Relaxed crystal structures

NdFe4B4 (P42/n), relaxed in r2SCAN:
{"group": "P4_2/n", "origin": 2, "cell": {"a": 7.112, "c": 3.865}, "sites": [["Nd", "2a", 0.25, 0.25, 0.25], ["Fe", "8g", 0.1154, 0.6332, 0.1352], ["B", "8g", 0.0508, 0.9175, 0.1392]]}

NdFe2Ge2 (I4/mmm), relaxed in r2SCAN:
{"group": "I4/mmm", "cell": {"a": 4.008, "c": 10.932}, "sites": [["Nd", "2a", 0, 0, 0], ["Fe", "4d", 0, 0.5, 0.25], ["Ge", "4e", 0, 0, 0.3822]]}
